Relaxed point defects in CsYMgSe3 (Cmcm)

Each is one defect in a periodic cell, named by the atoms that it adds and removes. Nearby atoms may have rearranged, and its site needn't be the most stable one. Unless it was free, the lattice is the bulk crystal's, which may come from another functional.

One Se vacancy (Cs8Mg8Se23Y8, charge +2), relaxed in r2SCAN:
47
Lattice="6.3845 8.0317 0 4.2564 0 11.1906 10.6409 -8.0317 0" pbc="T T T"
Se 6.384 -1.878 0.54
Se 14.88 -1.833 0.583
Se 8.499 6.123 0.595
Se 8.373 0.83 2.741
Se 10.655 -7.208 2.817
Mg 2.116 -0.675 2.813
Mg 6.319 -0.743 2.79
Mg 14.964 -0.694 2.827
Se 4.25 0.783 2.774
Se 12.908 0.884 2.788
Cs 6.358 3.846 2.836
Cs 10.601 3.884 2.796
Cs 12.844 -4.26 2.955
Cs 8.539 -4.224 3.115
Mg 10.651 -0.105 3.052
Se 10.672 -1.843 4.827
Se 6.35 -1.945 4.991
Se 14.926 -1.88 5.039
Se 8.494 6.14 5.02
Y 8.428 -0.082 5.598
Y 4.245 -0.044 5.578
Y 17.057 -0.003 5.628
Y 12.838 -0.034 5.652
Se 10.622 1.778 6.024
Se 6.383 1.82 6.129
Se 12.784 -6.169 6.156
Se 14.909 1.827 6.326
Cs 14.956 -3.858 8.102
Cs 10.65 -3.831 8.323
Mg 10.552 0.649 8.282
Cs 8.48 4.213 8.27
Cs 12.712 4.179 8.274
Se 8.482 -0.876 8.356
Se 12.718 -0.832 8.438
Mg 6.376 0.654 8.364
Mg 19.244 0.677 8.357
Se 10.661 7.187 8.388
Se 17.096 -0.796 8.487
Mg 14.911 0.557 8.511
Se 12.952 -6.006 10.525
Se 10.472 1.974 10.46
Se 6.392 1.884 10.57
Se 14.897 1.485 10.879
Y 12.399 0.21 11.126
Y 4.344 -0.007 11.188
Y 8.422 -0.025 11.171
Y 17.397 0.255 11.165

One Y vacancy (Cs8Mg8Se24Y7, charge -3), loosely relaxed in r2SCAN:
47
Lattice="6.3845 8.0317 0 4.2564 0 11.1906 10.6409 -8.0317 0" pbc="T T T"
Se 14.653 -1.982 0.628
Se 6.436 -1.842 0.592
Se 10.577 -1.848 0.634
Se 8.78 6.023 0.621
Cs 6.365 3.955 2.529
Cs 8.512 -4.22 2.62
Mg 14.997 -0.572 2.648
Mg 2.026 -0.549 2.61
Cs 12.745 -4.2 2.735
Mg 6.376 -0.581 2.773
Mg 10.628 -0.591 2.81
Se 4.267 0.89 2.79
Se 8.506 0.904 2.806
Se 12.756 0.873 2.818
Cs 10.682 3.885 2.811
Se 10.631 -7.079 2.908
Se 6.417 -1.867 4.931
Se 14.906 -1.827 4.927
Se 8.493 6.186 4.856
Se 10.624 -1.858 4.986
Y 4.215 -0.027 5.616
Y 8.473 0.02 5.622
Y 12.808 -0.022 5.56
Y 17.068 0.027 5.563
Se 10.658 1.856 6.195
Se 12.79 -6.188 6.326
Se 6.375 1.825 6.255
Se 14.864 1.865 6.252
Se 10.65 7.075 8.269
Cs 10.602 -3.889 8.373
Se 8.525 -0.874 8.365
Se 12.775 -0.908 8.375
Se 17.016 -0.889 8.391
Mg 10.654 0.588 8.37
Mg 14.905 0.577 8.409
Cs 8.538 4.196 8.45
Mg 6.282 0.568 8.535
Mg 19.26 0.548 8.573
Cs 12.768 4.216 8.562
Cs 14.916 -3.959 8.654
Se 10.703 1.843 10.548
Se 12.5 -6.028 10.563
Se 14.85 1.84 10.59
Se 6.629 1.979 10.554
Y 8.462 0.006 11.186
Y 12.77 -0.001 11.185
Y 17.075 -0.011 11.187

One Mg vacancy (Cs8Mg7Se24Y8, charge -2), relaxed in r2SCAN:
47
Lattice="6.3845 8.0317 0 4.2564 0 11.1906 10.6409 -8.0317 0" pbc="T T T"
Y 10.632 -8.005 0.001
Y 8.615 -0.068 0.1
Y 12.669 -0.038 0.143
Se 10.65 -1.915 0.448
Se 6.35 -1.866 0.619
Se 14.93 -1.85 0.62
Se 8.506 6.172 0.6
Se 10.687 -7.136 2.799
Cs 8.585 -4.045 2.802
Cs 12.662 -3.957 2.8
Mg 2.132 -0.621 2.794
Mg 6.365 -0.568 2.792
Mg 14.923 -0.542 2.801
Se 4.217 0.89 2.791
Se 8.455 0.859 2.783
Se 12.843 0.889 2.808
Cs 10.663 3.741 2.784
Cs 6.384 3.829 2.785
Se 6.351 -1.859 4.979
Se 14.936 -1.86 4.967
Se 8.523 6.173 4.987
Se 10.64 -1.916 5.149
Y 8.616 -0.056 5.45
Y 12.678 -0.058 5.485
Y 4.271 0.023 5.589
Y 17.016 0.011 5.618
Se 12.784 -6.166 6.207
Se 14.892 1.839 6.204
Se 6.399 1.857 6.188
Se 10.633 1.883 6.203
Cs 10.65 -3.836 8.329
Se 8.502 -0.851 8.395
Se 17.045 -0.853 8.384
Se 12.774 -0.838 8.389
Mg 6.402 0.618 8.368
Mg 10.658 0.59 8.378
Mg 14.893 0.593 8.402
Mg 19.141 0.623 8.411
Cs 12.786 4.147 8.372
Cs 8.506 4.163 8.393
Se 10.645 7.177 8.389
Cs 14.879 -3.825 8.469
Se 12.763 -6.179 10.594
Se 10.652 1.847 10.572
Se 6.391 1.868 10.569
Se 14.908 1.886 10.575
Y 8.532 0.003 11.165

One interstitial Se atom (Cs8Mg8Se25Y8, charge -2), relaxed in r2SCAN:
49
Lattice="6.3845 8.0317 0 4.2564 0 11.1906 10.6409 -8.0317 0" pbc="T T T"
Se 6.792 -1.682 0.009
Y 4.205 -0.307 0.076
Y 8.651 0.25 0.055
Se 8.002 6.258 0.257
Se 10.719 -1.757 0.581
Se 14.816 -1.702 0.577
Se 4.312 -2.491 1.826
Cs 8.317 -4.078 2.497
Cs 6.466 3.843 2.567
Cs 12.787 -4.159 2.73
Mg 2.336 -0.976 2.666
Mg 6.173 -0.945 2.654
Se 10.69 -7.153 2.777
Mg 10.662 -0.636 2.823
Mg 14.895 -0.52 2.79
Se 4.255 0.949 2.786
Se 8.436 0.678 2.878
Se 12.726 0.919 2.852
Cs 10.385 3.478 4.119
Se 14.954 -1.842 4.935
Se 10.68 -1.949 4.968
Se 6.352 -1.853 5.097
Se 8.466 6.28 5.099
Y 4.273 0.129 5.532
Y 17.046 0.11 5.516
Y 8.505 -0.141 5.674
Y 12.797 -0.07 5.667
Se 12.768 -6.02 6.131
Se 14.861 1.927 6.115
Se 6.502 1.886 6.216
Se 10.644 1.525 6.642
Cs 10.659 -3.83 8.246
Cs 15.021 -3.829 8.323
Se 4.196 -0.687 8.326
Mg 14.956 0.728 8.333
Mg 19.136 0.755 8.314
Se 8.411 -1.019 8.434
Se 13.016 -0.9 8.369
Se 17.06 -0.746 8.356
Mg 6.407 0.624 8.422
Cs 12.65 4.139 8.477
Cs 8.576 4.215 8.622
Mg 10.699 0.175 8.768
Se 12.684 -5.965 10.481
Se 14.986 2.039 10.481
Se 6.451 1.925 10.575
Se 10.617 1.885 10.631
Y 14.827 -7.763 11.162
Y 17.017 0.139 11.174

One interstitial Cs atom (Cs9Mg8Se24Y8, charge +1), relaxed in r2SCAN:
49
Lattice="6.3845 8.0317 0 4.2564 0 11.1906 10.6409 -8.0317 0" pbc="T T T"
Y 12.844 -0.283 0.041
Y 8.509 -0.181 0.025
Y 10.62 -7.911 0.073
Y 4.255 0.282 0.093
Se 10.617 -2.084 0.676
Se 15.044 -1.943 0.674
Se 6.289 -1.783 0.718
Se 8.486 6.419 0.768
Cs 8.441 -4.204 2.72
Mg 10.627 -0.664 2.768
Mg 6.371 -0.458 2.833
Se 12.787 0.746 2.809
Se 8.552 0.875 2.789
Se 10.592 -7.122 2.899
Cs 12.756 -4.139 2.856
Mg 14.938 -0.677 2.859
Mg 2.147 -0.441 2.946
Se 4.275 1.026 2.88
Cs 6.481 3.921 2.874
Cs 10.654 3.837 3.141
Se 6.38 -1.779 4.948
Se 10.589 -1.875 4.971
Se 14.917 -1.923 5.056
Se 8.579 6.206 5.056
Y 12.772 -0.091 5.588
Y 17.024 -0.056 5.648
Y 8.503 0.031 5.6
Y 4.29 0.082 5.668
Se 12.769 -6.197 6.213
Se 10.645 1.795 6.175
Se 6.42 1.93 6.231
Se 14.871 1.803 6.295
Cs 12.435 4.223 7.622
Cs 10.856 -3.876 7.799
Se 17.07 -0.968 8.399
Se 12.734 -0.938 8.4
Se 8.507 -0.745 8.441
Mg 14.909 0.454 8.427
Mg 10.682 0.628 8.423
Mg 19.137 0.597 8.425
Mg 6.392 0.722 8.445
Cs 14.883 -3.893 8.467
Se 4.299 -0.786 8.459
Cs 8.545 4.185 8.51
Cs 14.652 4.471 10.35
Se 12.667 -6.214 10.618
Se 10.786 1.907 10.592
Se 6.366 2.012 10.623
Se 14.976 1.418 10.732

One interstitial Y atom (Cs8Mg8Se24Y9, charge +3), loosely relaxed in r2SCAN:
49
Lattice="6.3845 8.0317 0 4.2564 0 11.1906 10.6409 -8.0317 0" pbc="T T T"
Y 4.218 -0.128 0.026
Y 12.879 -0.074 0.002
Se 10.702 -1.895 0.618
Se 14.892 -1.938 0.638
Y 8.501 3.1 0.615
Se 6.354 -1.948 0.656
Se 8.517 5.891 0.671
Se 8.528 1.087 2.621
Mg 6.402 -0.498 2.747
Mg 10.656 -0.523 2.748
Se 12.789 0.9 2.741
Cs 8.627 -4.21 2.791
Cs 12.717 -4.218 2.814
Mg 14.883 -0.657 2.828
Se 17.053 0.736 2.778
Se 4.199 0.794 2.758
Mg 2.116 -0.744 2.872
Cs 10.94 3.983 3.365
Cs 6.104 3.914 3.463
Se 6.498 -1.681 4.948
Se 10.576 -1.725 4.941
Se 14.829 -1.785 5.085
Se 8.53 6.164 5.108
Y 12.746 0.07 5.515
Y 17.031 0.045 5.596
Y 4.251 0.052 5.621
Y 8.538 0.126 5.665
Se 14.891 1.917 6.128
Se 12.785 -6.135 6.169
Se 10.645 1.956 6.243
Se 6.382 1.901 6.3
Cs 12.825 4.326 7.842
Cs 10.659 -3.846 8.203
Se 12.765 -0.866 8.326
Mg 14.863 0.642 8.283
Cs 14.914 -3.859 8.418
Se 8.564 -0.808 8.412
Se 16.995 -0.771 8.407
Mg 10.691 0.642 8.36
Mg 19.158 0.664 8.368
Se 10.638 7.181 8.402
Mg 6.375 0.618 8.458
Cs 8.456 4.229 8.463
Se 14.789 1.885 10.544
Se 12.769 -6.18 10.603
Se 10.685 1.838 10.626
Se 6.407 1.707 10.721
Y 12.778 -0.408 11.078
Y 21.185 -0.018 11.181

One interstitial Mg atom (Cs8Mg9Se24Y8, charge +2), relaxed in r2SCAN:
49
Lattice="6.3845 8.0317 0 4.2564 0 11.1906 10.6409 -8.0317 0" pbc="T T T"
Y 4.264 -0.157 0.016
Y 12.818 -0.013 0.007
Mg 8.501 3.107 0.439
Se 6.409 -1.938 0.648
Se 10.679 -1.866 0.624
Se 14.829 -1.939 0.627
Se 8.524 5.745 0.655
Se 8.524 1.118 2.614
Mg 6.44 -0.488 2.743
Cs 8.623 -4.205 2.777
Cs 12.711 -4.236 2.805
Mg 14.865 -0.67 2.819
Mg 10.625 -0.485 2.752
Se 4.182 0.739 2.756
Se 17.063 0.68 2.764
Se 12.794 0.904 2.762
Mg 8.5 7.185 2.826
Cs 10.896 3.96 3.248
Cs 6.144 3.873 3.329
Se 6.499 -1.691 4.95
Se 10.582 -1.724 4.937
Se 14.833 -1.815 5.067
Se 8.519 6.137 5.108
Y 12.753 0.062 5.538
Y 4.239 0.029 5.598
Y 17.027 0.019 5.592
Y 8.544 0.154 5.621
Se 14.907 1.913 6.126
Se 12.775 -6.144 6.175
Se 10.657 1.974 6.225
Se 6.36 1.902 6.288
Cs 12.841 4.326 7.905
Cs 10.668 -3.832 8.288
Se 12.767 -0.818 8.343
Mg 14.853 0.715 8.334
Cs 14.899 -3.839 8.423
Se 8.59 -0.773 8.388
Se 16.973 -0.754 8.412
Mg 6.374 0.6 8.442
Mg 19.157 0.645 8.369
Mg 10.703 0.723 8.392
Se 10.634 7.153 8.379
Cs 8.45 4.21 8.491
Se 12.811 -6.211 10.605
Se 14.79 1.949 10.582
Se 6.396 1.646 10.726
Se 10.699 1.884 10.663
Y 12.789 -0.255 11.112
Y 10.559 7.914 11.175

Cs in place of one Y atom (Cs9Mg8Se24Y7, charge -2), relaxed in r2SCAN:
48
Lattice="6.3845 8.0317 0 4.2564 0 11.1906 10.6409 -8.0317 0" pbc="T T T"
Y 12.755 -0.013 0.03
Se 10.558 -1.867 0.619
Se 6.449 -1.846 0.579
Se 14.498 -2.065 0.807
Se 8.922 5.975 0.75
Cs 8.497 -4.207 2.648
Mg 6.388 -0.576 2.746
Se 4.266 0.924 2.74
Cs 6.389 3.916 2.679
Mg 14.877 -0.667 2.846
Mg 2.127 -0.615 2.77
Mg 10.637 -0.614 2.793
Se 8.528 0.895 2.788
Cs 12.687 -4.236 2.931
Se 12.755 0.869 2.853
Cs 10.724 3.851 2.922
Se 16.988 0.853 3.077
Se 6.42 -1.841 4.913
Se 10.624 -1.856 4.982
Se 8.53 6.161 4.966
Se 14.866 -1.905 5.076
Y 4.255 0.06 5.504
Y 8.503 0.02 5.565
Y 12.784 -0.014 5.615
Y 17.033 -0.052 5.671
Se 6.419 1.91 6.108
Se 12.761 -6.154 6.216
Se 10.662 1.861 6.2
Se 14.867 1.85 6.264
Se 4.295 -0.854 8.09
Cs 10.566 -3.846 8.276
Se 8.531 -0.862 8.328
Mg 6.403 0.666 8.334
Cs 8.59 4.235 8.254
Se 12.76 -0.89 8.391
Se 17.02 -0.918 8.441
Mg 10.651 0.618 8.388
Mg 14.899 0.583 8.431
Mg 19.162 0.616 8.409
Cs 14.896 -3.911 8.517
Cs 12.79 4.207 8.523
Se 12.382 -5.983 10.438
Se 6.774 2.053 10.38
Se 14.843 1.848 10.601
Se 10.721 1.88 10.558
Y 8.536 0.015 11.152
Y 12.769 0.006 11.184
Cs 10.641 8.006 11.182

Y in place of one Cs atom (Cs7Mg8Se24Y9, charge +2), loosely relaxed in r2SCAN:
48
Lattice="6.3845 8.0317 0 4.2564 0 11.1906 10.6409 -8.0317 0" pbc="T T T"
Y 12.759 -0.083 0.007
Se 10.611 -1.952 0.597
Se 14.924 -1.953 0.571
Se 6.261 -1.921 0.807
Se 8.649 6.094 0.8
Cs 8.401 -4.254 2.795
Cs 12.727 -4.204 2.784
Mg 10.66 -0.712 2.796
Mg 14.838 -0.749 2.79
Mg 1.929 -0.358 2.796
Mg 6.624 -0.32 2.785
Se 4.262 0.712 2.795
Se 12.76 0.751 2.793
Se 16.848 0.886 2.784
Se 8.714 0.986 2.798
Cs 6.411 3.812 2.793
Y 10.662 5.591 2.791
Se 6.26 -1.904 4.784
Se 8.662 6.091 4.784
Se 14.906 -1.976 4.993
Se 10.591 -1.926 5.01
Y 12.763 -0.087 5.58
Y 16.911 -0.055 5.609
Y 8.638 0.051 5.599
Y 4.266 0.062 5.675
Se 12.718 -6.269 6.128
Se 6.418 1.815 6.17
Se 10.694 1.832 6.24
Se 14.873 1.784 6.193
Cs 10.629 -3.93 8.313
Cs 14.876 -3.916 8.387
Se 17.035 -0.952 8.351
Se 8.513 -0.885 8.384
Se 12.767 -0.938 8.426
Mg 14.903 0.53 8.383
Mg 6.387 0.594 8.387
Mg 10.688 0.567 8.414
Mg 19.114 0.558 8.363
Cs 12.799 4.094 8.409
Se 10.651 7.131 8.385
Cs 8.535 4.108 8.465
Se 12.739 -6.226 10.548
Se 6.347 1.783 10.623
Se 10.686 1.78 10.648
Se 14.945 1.808 10.552
Y 8.514 0.043 11.103
Y 12.903 0 11.17
Y 21.167 -0.008 11.167

Y in place of one Mg atom (Cs8Mg7Se24Y9, charge +1), loosely relaxed in r2SCAN:
48
Lattice="6.3845 8.0317 0 4.2564 0 11.1906 10.6409 -8.0317 0" pbc="T T T"
Y 4.229 0.009 0.002
Se 10.638 -1.905 0.521
Se 6.365 -1.876 0.577
Se 14.911 -1.889 0.591
Se 8.512 6.157 0.591
Se 10.66 -7.191 2.799
Cs 8.546 -4.181 2.792
Cs 12.804 -4.238 2.795
Mg 6.314 -0.683 2.793
Mg 14.971 -0.685 2.799
Mg 2.126 -0.648 2.797
Y 10.639 -0.493 2.802
Se 4.241 0.836 2.795
Se 8.325 0.922 2.792
Se 12.953 0.916 2.803
Cs 6.351 3.882 2.801
Cs 10.621 3.903 2.792
Se 6.368 -1.892 4.999
Se 14.917 -1.87 5.019
Se 8.507 6.158 5.004
Se 10.649 -1.912 5.078
Y 4.235 -0.01 5.595
Y 17.054 0.012 5.591
Y 8.407 -0.003 5.666
Y 12.875 0.021 5.666
Se 10.635 1.808 6.095
Se 12.776 -6.151 6.182
Se 6.362 1.868 6.199
Se 14.925 1.883 6.245
Mg 10.612 0.636 8.336
Cs 10.644 -3.855 8.443
Cs 14.906 -3.847 8.363
Se 8.49 -0.846 8.391
Se 12.772 -0.836 8.393
Se 17.051 -0.839 8.391
Mg 6.357 0.649 8.411
Mg 14.928 0.64 8.444
Mg 19.186 0.652 8.375
Cs 8.513 4.183 8.37
Cs 12.758 4.178 8.403
Se 10.642 7.183 8.392
Se 10.616 1.878 10.535
Se 12.798 -6.152 10.583
Se 6.381 1.879 10.602
Se 14.905 1.814 10.683
Y 12.666 0.023 11.122
Y 17.134 0.003 11.117
Y 4.277 -0.008 11.189
